Relaxed structures from a DFT study of P on Si's site in HfSiO4 (I41/amd)

They can include metastable forms and reference structures, such as a clean host or a free molecule. Learned potentials proposed many of the starting structures, and made any amorphous part.

A periodic cell (Hf30O120PSi29, charge -1), relaxed in r2SCAN:
180
Lattice="9.8719 3.2906 8.956 3.2906 -9.8719 -8.956 -3.2906 9.8719 -8.956" pbc="T T T"
O 0.009 1.213 -16.001
Si 0.005 -0.006 -14.933
O 1.208 -3.307 -14.515
O 1.216 0.001 -13.853
Hf 3.3 -0.029 -13.428
Si 0.01 3.284 -13.429
O 3.264 -2.096 -13.011
O 3.305 2.061 -13.021
O 0.008 2.071 -12.356
O 0.005 4.501 -12.358
Hf 0.005 -0.009 -11.954
Si 3.286 -3.308 -11.934
Si 3.298 3.28 -11.945
O 2.076 -0.007 -11.522
O 4.503 -0.017 -11.505
O -2.071 6.57 -11.519
O 2.079 -3.298 -10.853
O 4.503 -3.301 -10.859
O 2.071 3.292 -10.879
O 4.485 3.265 -10.851
Hf 6.579 3.401 -10.556
Si 3.294 -6.586 -10.442
Si 3.284 -0.001 -10.439
Hf 0.011 3.285 -10.446
O 6.583 1.216 -10.072
O 6.582 -1.224 -10.006
O 0.008 1.21 -10.035
O 0.005 5.359 -10.026
O 3.288 -7.798 -9.364
O 3.302 -5.372 -9.363
O 3.29 -1.217 -9.364
O 3.271 1.212 -9.364
O 3.29 5.372 -9.36
Si 0.008 -0.009 -8.967
Si 6.582 0.034 -8.968
Hf 3.305 3.308 -8.953
Hf 9.855 3.282 -8.961
Si 0.001 6.574 -8.951
Hf 3.287 -3.294 -8.948
O 1.227 -3.277 -8.525
O 5.37 -3.305 -8.534
O 1.212 3.285 -8.541
O 5.348 3.299 -8.528
O 7.811 3.3 -8.531
O 5.371 -6.599 -7.874
O 1.211 -0.019 -7.877
O 5.368 0.02 -7.886
O 7.796 0.013 -7.886
O -1.217 6.559 -7.879
O 1.21 6.593 -7.869
Hf 3.289 -6.588 -7.457
Si 6.585 -3.3 -7.457
Hf 3.292 0.008 -7.466
Si 0.001 3.281 -7.462
Si 6.58 3.301 -7.487
Hf 3.287 6.668 -7.424
O 3.304 -4.509 -7.039
O 3.305 -2.076 -7.042
O 3.272 2.086 -7.047
O 9.88 2.066 -7.046
O 3.274 4.537 -7.036
O 6.592 -4.52 -6.387
O 6.581 -2.079 -6.393
O -0.008 2.059 -6.393
O 6.581 2.085 -6.4
O 0.003 4.494 -6.386
O 6.578 4.513 -6.396
O -0.036 8.64 -6.395
Hf 6.584 -6.595 -5.965
Si 3.301 -3.292 -5.966
Hf 6.582 0.004 -5.982
Si 3.275 3.311 -5.98
Hf -0.007 6.571 -5.967
Hf 6.582 6.588 -5.954
O 2.069 -0.016 -5.557
O 4.5 0.003 -5.562
O 8.655 -0.005 -5.56
O 4.517 -6.594 -5.55
O 2.068 6.597 -5.535
O 4.503 6.594 -5.524
O 8.668 6.572 -5.545
O 2.083 -3.288 -4.895
O 4.516 -3.299 -4.891
O 8.646 -3.309 -4.903
O 2.065 3.284 -4.895
O 4.495 3.291 -4.91
O 8.658 3.29 -4.911
O 2.044 9.717 -4.865
Hf 6.598 -3.295 -4.465
Si 3.288 -0.009 -4.483
Si 9.868 -0.018 -4.474
Hf -0.02 3.277 -4.47
Hf 6.577 3.293 -4.514
Si 3.283 6.573 -4.463
O 6.586 -5.382 -4.072
O 6.572 -1.212 -4.076
O -0.004 1.195 -4.076
O 6.577 1.218 -4.073
O 0.004 5.353 -4.056
O 6.581 5.363 -4.061
O 6.608 7.784 -4.051
O 3.291 -1.224 -3.409
O 9.871 -1.213 -3.396
O 3.287 1.208 -3.413
O 9.873 1.22 -3.421
O 3.28 5.346 -3.403
O 3.284 7.75 -3.346
O 9.872 -5.314 -3.243
Hf 9.869 -3.405 -2.956
Hf 3.293 -3.297 -2.986
Si 6.575 0.001 -2.997
Hf 3.282 3.278 -3.002
Si 6.588 6.57 -2.978
Hf 3.291 9.792 -2.944
O 5.359 -3.291 -2.557
O 7.778 -3.273 -2.559
O 11.96 -3.288 -2.561
O 1.219 3.274 -2.562
O 5.358 3.311 -2.608
O 7.8 3.314 -2.608
O 5.372 9.852 -2.549
O 1.22 -0.005 -1.926
O 5.355 -0.007 -1.93
O 7.791 0 -1.926
O 5.369 6.578 -1.907
O 7.802 6.576 -1.904
Si 6.579 3.308 -1.552
Si 6.574 -3.292 -1.478
Hf 3.286 -0.01 -1.494
Hf 9.866 -0.022 -1.512
Hf 3.288 6.56 -1.477
Si 6.591 9.866 -1.485
O 3.28 -2.087 -1.077
O 3.297 2.068 -1.081
O 9.867 2.071 -1.087
O 3.283 4.493 -1.078
O 9.858 -4.482 -0.956
O 9.879 -2.052 -1.043
O 6.577 2.095 -0.496
O 6.58 4.517 -0.46
O 6.57 -2.078 -0.396
O 6.586 8.65 -0.408
O 6.599 11.075 -0.408
Si 9.866 -3.238 0.05
Hf 6.581 -0.009 -0.009
Si 3.283 3.279 -0.005
Hf 6.585 6.592 0.006
O 2.066 0.003 0.414
O 4.485 -0.027 0.393
O 8.671 -0.015 0.397
O 4.508 6.565 0.419
O 8.656 6.572 0.42
O 11.091 -3.253 1.114
O 8.651 -3.228 1.125
O 4.504 3.303 1.064
O 8.659 3.304 1.06
Hf 6.582 3.313 1.37
Si 3.286 -0.017 1.486
Si 9.87 -0.007 1.488
Hf 6.581 9.861 1.503
O 6.578 1.213 1.705
O 6.576 -1.124 1.948
O 6.581 5.344 1.897
O 6.575 7.771 1.916
O 9.903 -1.213 2.575
O 3.322 1.199 2.564
O 9.837 1.209 2.566
Si 6.58 0.196 3.042
Hf 9.871 3.278 2.987
Si 6.579 6.545 2.997
O 5.403 3.174 3.403
O 7.761 3.173 3.402
P 6.581 2.3 4.009
O 7.826 -0.153 4.092
O 7.805 6.563 4.05
Hf 9.865 -0.023 4.482
O 9.86 2.059 4.891
O 6.581 2.071 5.554
Si 9.865 3.278 5.965
O 8.677 3.262 7.058
